Relaxed structures from a DFT study of the aqueous equilibrium [Bi(H2O)8]³⁺ + CH2N5⁻ ⇌ [Bi(CH3N5)(OH)(H2O)4]²⁺ + 3 H2O; ligand, in any protonation state: 5-aminotetrazolate

They can include metastable forms and fragments. Learned potentials proposed many of the starting structures.

A dissolved species (1 Bi, 1 C, 14 H, 5 N and 6 O atoms, charge +2, singlet), relaxed in B3LYP-D4 in a continuum of water:
27
pbc="F F F"
Bi 1.044 0.204 -0.137
N -2.681 -0.367 -0.948
C -2.407 -0.233 0.345
N -1.192 -0.061 0.894
N -1.368 0.056 2.228
N -2.601 -0.034 2.536
N -3.277 -0.215 1.38
H -1.874 -0.501 -1.573
H -3.623 -0.598 -1.249
O -0.033 -0.685 -1.769
O -0.228 2.38 -0.471
O 2.293 1.564 -1.961
O 1.032 -2.146 0.729
O 3.098 -1.099 -0.999
O 1.405 0.259 2.65
H -4.293 -0.319 1.37
H 0.428 -0.51 -2.606
H 0.286 3.051 -0.953
H -1.042 2.263 -0.989
H 2.848 0.996 -2.521
H 1.69 2.013 -2.576
H 0.975 -2.155 1.7
H 0.256 -2.643 0.42
H 3.129 -1.951 -0.532
H 3.938 -0.659 -0.784
H 1.741 1.129 2.918
H 0.457 0.263 2.9

A dissolved species (1 Bi, 1 C, 12 H, 5 N and 5 O atoms, charge +2, singlet), relaxed in B3LYP-D4 in a continuum of water:
24
pbc="F F F"
Bi 0.004 -0.073 1.176
N 0.317 -1.162 -2.659
C -0.748 -0.437 -2.326
N -1.095 -0.006 -1.099
N -2.223 0.728 -1.246
N -2.591 0.77 -2.464
N -1.692 0.048 -3.164
H 0.847 -1.603 -1.905
H 0.409 -1.513 -3.608
O 1.467 1.139 0.257
O 2.152 -0.872 2.285
O 0.332 1.357 3.244
O -1.625 1.817 1.173
O 0.981 -2.117 -0.03
H -1.777 -0.07 -4.175
H 1.125 1.536 -0.561
H 2.814 -0.164 2.359
H 2.008 -1.185 3.195
H 1.223 1.25 3.619
H 0.243 2.308 3.061
H -2.198 1.796 1.958
H -2.214 1.678 0.396
H 1.816 -2.319 0.427
H 0.423 -2.905 0.087

A dissolved species (1 Bi, 1 C, 10 H, 5 N and 4 O atoms, charge +2, singlet), relaxed in B3LYP-D4 in a continuum of water:
21
pbc="F F F"
Bi 1.154 0.114 0.828
N -1.912 -0.312 -1.449
C -2.141 0.101 -0.211
N -1.229 0.284 0.765
N -1.885 0.722 1.867
N -3.131 0.814 1.631
N -3.325 0.435 0.346
H -0.946 -0.568 -1.687
H -2.678 -0.448 -2.101
O 0.99 2.247 -0.372
O 0.811 -0.779 -1.058
O 0.709 -2.169 1.636
O 3.581 -0.158 0.139
H -4.258 0.425 -0.07
H 0.846 2.118 -1.326
H 1.791 2.795 -0.298
H 1.61 -0.759 -1.61
H 0.773 -2.826 0.92
H 1.337 -2.461 2.319
H 4.162 0.505 0.551
H 3.741 -0.081 -0.818

A dissolved species (1 Bi, 1 C, 12 H, 5 N and 5 O atoms, charge +2, singlet), relaxed in B3LYP-D4 in a continuum of water:
24
pbc="F F F"
Bi 1.205 0.273 -0.087
N -2.393 -0.114 -1.295
C -2.231 -0.034 0.018
N -1.063 0.047 0.689
N -1.359 0.127 2.007
N -2.616 0.098 2.19
N -3.189 -0.001 0.97
H -1.541 -0.244 -1.859
H -3.32 -0.236 -1.692
O 0.279 -0.492 -1.868
O 0.206 2.502 -0.705
O 1.237 -2.068 0.554
O 3.343 -0.213 -1.445
O 1.37 0.184 2.654
H -4.204 -0.048 0.863
H 0.866 -0.371 -2.632
H 0.877 3.146 -0.989
H -0.414 2.431 -1.452
H 1.348 -2.657 -0.212
H 1.955 -2.291 1.172
H 3.35 -1.097 -1.848
H 4.141 -0.181 -0.89
H 1.735 1.022 2.982
H 0.416 0.215 2.875

A dissolved species (1 Bi, 1 C, 12 H, 5 N and 5 O atoms, charge +2, singlet), relaxed in B3LYP-D4 in a continuum of water:
24
pbc="F F F"
Bi -0.557 0.68 0.891
N 1.202 -1.347 -1.909
C 1.634 -0.105 -1.723
N 2.581 0.555 -2.424
N 2.718 1.808 -1.929
N 1.895 1.92 -0.964
N 1.206 0.769 -0.793
H 1.628 -1.944 -2.61
H 0.509 -1.708 -1.244
O -3.085 0.251 1.193
O -0.531 -1.347 0.272
O -1.645 1.271 -1.311
O -1.079 -0.241 3.216
O 1.626 0.33 2.083
H 3.144 0.23 -3.211
H -3.42 -0.4 0.554
H -3.609 1.054 1.032
H -1.208 -1.865 0.737
H -1.415 0.659 -2.031
H -2.614 1.235 -1.246
H -2.026 -0.463 3.236
H -0.615 -1.071 3.419
H 2.139 -0.417 1.73
H 1.521 0.145 3.032

A dissolved species (1 Bi, 1 C, 12 H, 5 N and 5 O atoms, charge +2, singlet), relaxed in B3LYP-D4 in a continuum of water:
24
pbc="F F F"
Bi -0.517 -0.992 -0.762
N -0.675 2.068 1.41
C 0.539 1.439 1.306
N 1.632 1.713 2.018
N 2.554 0.807 1.639
N 2.075 0.018 0.743
N 0.791 0.38 0.502
H -1.128 2.251 0.511
H -0.657 2.887 2.015
O -2.128 -0.427 1.065
O 0.678 0.123 -2.663
O 1.673 -2.107 -0.878
O -1.565 1.207 -1.328
O -0.201 -2.474 1.189
H -3.028 -0.325 0.71
H -1.909 0.443 1.469
H 1.616 0.298 -2.47
H 0.683 -0.444 -3.454
H 2.042 -2.071 -1.777
H 2.247 -1.521 -0.322
H -2.535 1.168 -1.382
H -1.256 1.511 -2.199
H -1.024 -2.579 1.697
H 0.094 -3.372 0.959

A dissolved species (1 Bi, 1 C, 12 H, 5 N and 5 O atoms, charge +2, singlet), relaxed in B3LYP-D4 in a continuum of water:
24
pbc="F F F"
Bi -0.511 -0.978 -0.781
N -0.662 2.113 1.346
C 0.531 1.437 1.312
N 1.597 1.681 2.073
N 2.499 0.733 1.756
N 2.034 -0.054 0.85
N 0.779 0.354 0.54
H -1.067 2.295 0.425
H -0.643 2.942 1.938
O -2.164 -0.339 0.985
O 0.829 0.101 -2.596
O 1.635 -2.173 -0.782
O -1.491 1.239 -1.42
O -0.351 -2.479 1.176
H -1.937 0.532 1.383
H -3.051 -0.223 0.602
H 1.765 0.224 -2.361
H 0.837 -0.444 -3.402
H 2.051 -2.159 -1.661
H 2.203 -1.608 -0.2
H -2.461 1.225 -1.492
H -1.158 1.532 -2.285
H -1.204 -2.569 1.634
H -0.061 -3.382 0.96

A dissolved species (1 Bi, 1 C, 14 H, 5 N and 6 O atoms, charge +2, singlet), relaxed in B3LYP-D4 in a continuum of water:
27
pbc="F F F"
Bi -0.723 0.263 -0.711
N 1.702 0.676 2.239
C 1.602 -0.567 1.784
N 0.863 -0.981 0.74
N 1.036 -2.315 0.631
N 1.829 -2.749 1.529
N 2.2 -1.68 2.268
H 1.223 1.409 1.695
H 2.334 0.9 3
O -1.108 1.609 -2.892
O 1.482 0.263 -1.867
O -2.799 1.789 -0.528
O 0.198 1.949 0.255
O -1.98 -0.191 1.47
O -0.432 -2.333 -1.757
H 2.844 -1.777 3.055
H -0.973 2.564 -2.768
H -0.493 1.357 -3.601
H 1.564 0.99 -2.507
H 1.605 -0.551 -2.386
H -3.374 1.465 0.185
H -3.349 1.774 -1.33
H -0.465 2.646 0.396
H -2.071 -1.146 1.63
H -1.484 0.144 2.237
H -1.291 -2.782 -1.759
H 0.061 -2.725 -1.006

A dissolved species (1 Bi, 1 C, 16 H, 5 N and 7 O atoms, charge +2, singlet), relaxed in B3LYP-D4 in a continuum of water:
30
pbc="F F F"
Bi 0.445 0.127 -0.493
N -2.255 -1.651 1.559
C -1.851 -0.436 2.072
N -0.871 0.314 1.536
N -0.831 1.444 2.273
N -1.743 1.378 3.187
N -2.407 0.21 3.1
H -1.478 -2.273 1.321
H -2.961 -2.117 2.126
O 0.367 -2.335 0.14
O -1.891 -0.687 -1.106
O 2.64 0.925 -1.645
O 0.555 -1.059 -2.838
O 2.318 -0.39 1.138
O -0.73 1.88 -1.831
O 0.973 2.373 0.509
H 0.227 -2.904 -0.635
H 1.213 -2.62 0.526
H -1.827 -1.356 -1.808
H -2.301 -1.148 -0.337
H 2.512 1.035 -2.602
H 2.933 1.796 -1.328
H 1.473 -1.267 -3.078
H 0.241 -0.469 -3.544
H 2.127 -0.067 2.035
H 3.136 0.064 0.873
H -1.684 1.694 -1.872
H -0.649 2.757 -1.42
H 1.898 2.409 0.806
H 0.422 2.374 1.336

A dissolved species (1 Bi, 1 C, 14 H, 5 N and 6 O atoms, charge +2, singlet), relaxed in B3LYP-D4 in a continuum of water:
27
pbc="F F F"
Bi -0.769 -0.513 -0.376
N 2.481 1.377 0.2
C 1.426 1.771 1.016
N 0.183 1.272 0.904
N -0.542 1.862 1.872
N 0.234 2.655 2.543
N 1.478 2.628 2.034
H 2.347 1.659 -0.775
H 3.377 1.733 0.535
O -0.936 -1.196 2.004
O -0.163 1.292 -1.971
O -2.684 0.988 0.36
O -0.936 -3.122 -0.29
O -0.358 -1.457 -2.782
O 1.511 -1.138 -0.141
H -1.616 -1.877 2.15
H -1.174 -0.459 2.594
H -0.482 2.173 -1.712
H -0.503 1.14 -2.869
H -3.441 0.476 0.691
H -2.317 1.466 1.139
H -0.86 -3.504 0.6
H -0.226 -3.542 -0.802
H -0.507 -2.414 -2.851
H 0.54 -1.314 -3.124
H 1.839 -1.626 -0.916
H 2.099 -0.329 -0.033

A dissolved species with 12 outer waters (1 Bi, 1 C, 38 H, 5 N and 18 O atoms, charge +2, singlet), relaxed in B3LYP-D4 in a continuum of water:
63
pbc="F F F"
Bi 0.26 -0.104 -0.286
N -3.523 0.267 -1.081
C -3.196 0.392 0.219
N -1.955 0.41 0.721
N -2.068 0.641 2.044
N -3.296 0.765 2.376
N -4.027 0.614 1.255
H -2.782 -0.151 -1.662
H -4.485 0.016 -1.299
O -1.012 -0.725 -1.888
O -0.15 2.348 -0.593
O 1.885 0.604 -2.144
O -0.509 -2.142 0.856
O 2.015 -1.936 -0.96
O 0.568 0.627 3.204
H -5.078 0.673 1.269
H -0.508 -0.734 -2.733
H 0.469 2.766 -1.242
H -1.065 2.627 -0.861
H 1.593 0.141 -2.965
H 1.886 1.574 -2.324
H 0.152 -2.356 1.564
H -0.616 -2.89 0.23
H 2.57 -2.055 -0.142
H 2.592 -1.434 -1.56
H 1.046 1.291 2.661
H -0.368 0.688 2.915
O 1.273 -1.985 2.852
H 1.039 -1.037 3.031
H 1.246 -2.455 3.718
O -2.63 3.12 -1.377
H -2.609 3.574 -2.233
H -3.11 2.286 -1.544
O 3.139 4.485 -0.143
H 2.793 3.889 0.559
H 4.1 4.36 -0.128
O 1.03 -3.569 -3.022
H 0.132 -3.694 -2.641
H 1.519 -3.19 -2.262
O 1.893 2.534 1.505
H 1.116 2.628 0.921
H 2.47 1.863 1.059
O 0.763 -1.023 -4.032
H 0.885 -1.984 -3.822
H 0.628 -0.961 -4.99
O -1.299 -3.401 -1.496
H -2.201 -3.738 -1.601
H -1.344 -2.427 -1.683
O 3.432 -1.836 1.308
H 2.711 -1.948 1.988
H 4.165 -2.409 1.575
O 3.612 0.773 0.289
H 3.312 0.65 -0.629
H 3.603 -0.129 0.679
O 1.238 -3.376 5.234
H 0.342 -3.633 5.505
H 1.574 -2.852 5.978
O 1.806 3.32 -2.202
H 2.367 3.801 -1.538
H 1.652 3.932 -2.937
O -6.754 0.752 1.218
H -7.189 0.138 1.832
H -7.102 1.627 1.456

A dissolved species with 12 outer waters (1 Bi, 1 C, 34 H, 5 N and 16 O atoms, charge +2, singlet), relaxed in B3LYP-D4 in a continuum of water:
57
pbc="F F F"
Bi -0.095 0.204 0.794
N -3.377 0.248 -1.208
C -3.478 0.644 0.059
N -2.468 0.743 0.942
N -2.994 1.191 2.101
N -4.251 1.377 1.982
N -4.586 1.046 0.717
H -2.469 -0.139 -1.494
H -4.211 0.096 -1.765
O 0.17 2.29 -0.374
O -0.627 -0.553 -1.135
O -0.906 -2.01 1.518
O 2.258 -0.282 0.162
H -5.577 1.12 0.373
H 0.446 2.068 -1.305
H 0.932 2.773 0.06
H -0.171 -0.021 -1.83
H -0.877 -2.607 0.73
H -0.198 -2.361 2.12
H 2.799 0.231 0.818
H 2.598 -0.082 -0.751
O -0.907 1.193 4.096
H -1.679 1.231 3.489
H -0.67 2.119 4.252
O 0.766 1.206 -2.753
H 1.658 0.794 -2.774
H 0.566 1.533 -3.661
O 1.549 -0.138 3.831
H 1.439 -1.056 3.501
H 0.649 0.254 3.883
O 3.461 -2.788 -2.343
H 3.065 -3 -1.467
H 2.926 -3.278 -2.986
O -7.179 1.261 -0.129
H -7.307 1.919 -0.831
H -7.547 0.438 -0.491
O 2.147 3.425 1.008
H 2.588 2.665 1.459
H 2.846 3.862 0.499
O 3.157 -0.087 -2.369
H 4.021 0.327 -2.518
H 3.297 -1.066 -2.468
O 2.228 -3.036 0.2
H 1.34 -3.211 -0.184
H 2.283 -2.052 0.226
O 3.211 1.177 2.189
H 4.104 1.172 2.565
H 2.621 0.723 2.855
O -0.354 -3.179 -0.875
H -0.836 -3.745 -1.494
H -0.465 -2.238 -1.183
O 1.326 -2.771 2.833
H 1.771 -3.008 1.984
H 1.408 -3.546 3.41
O 0.197 2.141 -5.283
H -0.563 1.701 -5.696
H -0.037 3.083 -5.287

A dissolved species with 12 outer waters (1 Bi, 1 C, 40 H, 5 N and 19 O atoms, charge +2, singlet), relaxed in B3LYP-D4 in a continuum of water:
66
pbc="F F F"
Bi -0.058 -0.143 -0.498
N 1.085 3.145 1.151
C 1.69 2.047 1.651
N 1.423 0.779 1.317
N 2.216 -0.003 2.078
N 2.936 0.711 2.858
N 2.626 2 2.616
H 0.633 2.986 0.238
H 1.564 4.033 1.28
O -0.273 1.94 -1.068
O -0.222 -0.858 -3.015
O -1.593 0.215 1.409
O 2.161 0.407 -1.507
O -0.347 -3.679 1.509
O -2.586 -0.388 -1.077
O 1.626 -2.173 0.359
H 3.096 2.788 3.13
H -1.142 2.316 -0.805
H 0.687 -1.126 -3.291
H -0.416 -0.003 -3.473
H -1.596 1.129 1.798
H -1.422 -0.441 2.141
H 2.363 -0.235 -2.237
H 2.123 1.282 -1.924
H -0.844 -4.015 0.73
H 0.408 -3.184 1.111
H -2.916 -0.22 -0.177
H -2.935 0.358 -1.643
H 2.21 -1.737 1.007
H 2.187 -2.645 -0.304
O -2.684 3.281 -0.292
H -2.439 3.161 0.658
H -2.579 4.229 -0.465
O -0.85 1.71 -3.676
H -0.523 1.927 -2.759
H -0.399 2.314 -4.284
O -1.417 -4.643 -0.878
H -2.112 -5.318 -0.858
H -1.748 -3.933 -1.497
O -3.411 1.714 -2.522
H -3.256 2.335 -1.779
H -2.614 1.811 -3.087
O 0.969 -5.528 -1.915
H 0.102 -5.247 -1.525
H 1.2 -6.349 -1.454
O 2.816 -3.589 -1.638
H 2.173 -4.344 -1.737
H 3.693 -3.991 -1.542
O 3.874 4.025 3.969
H 4.383 4.617 3.391
H 3.263 4.611 4.444
O 2.408 -1.544 -3.34
H 2.631 -2.353 -2.81
H 2.97 -1.554 -4.128
O -1.222 -1.74 3.185
H -0.948 -2.483 2.583
H -0.479 -1.625 3.797
O -1.672 2.789 2.2
H -2.008 3.084 3.081
H -0.758 3.122 2.111
O -2.727 3.542 4.604
H -2.655 4.491 4.794
H -2.317 3.109 5.369
O -2.252 -2.693 -2.534
H -1.47 -2.218 -2.891
H -2.625 -2.005 -1.943
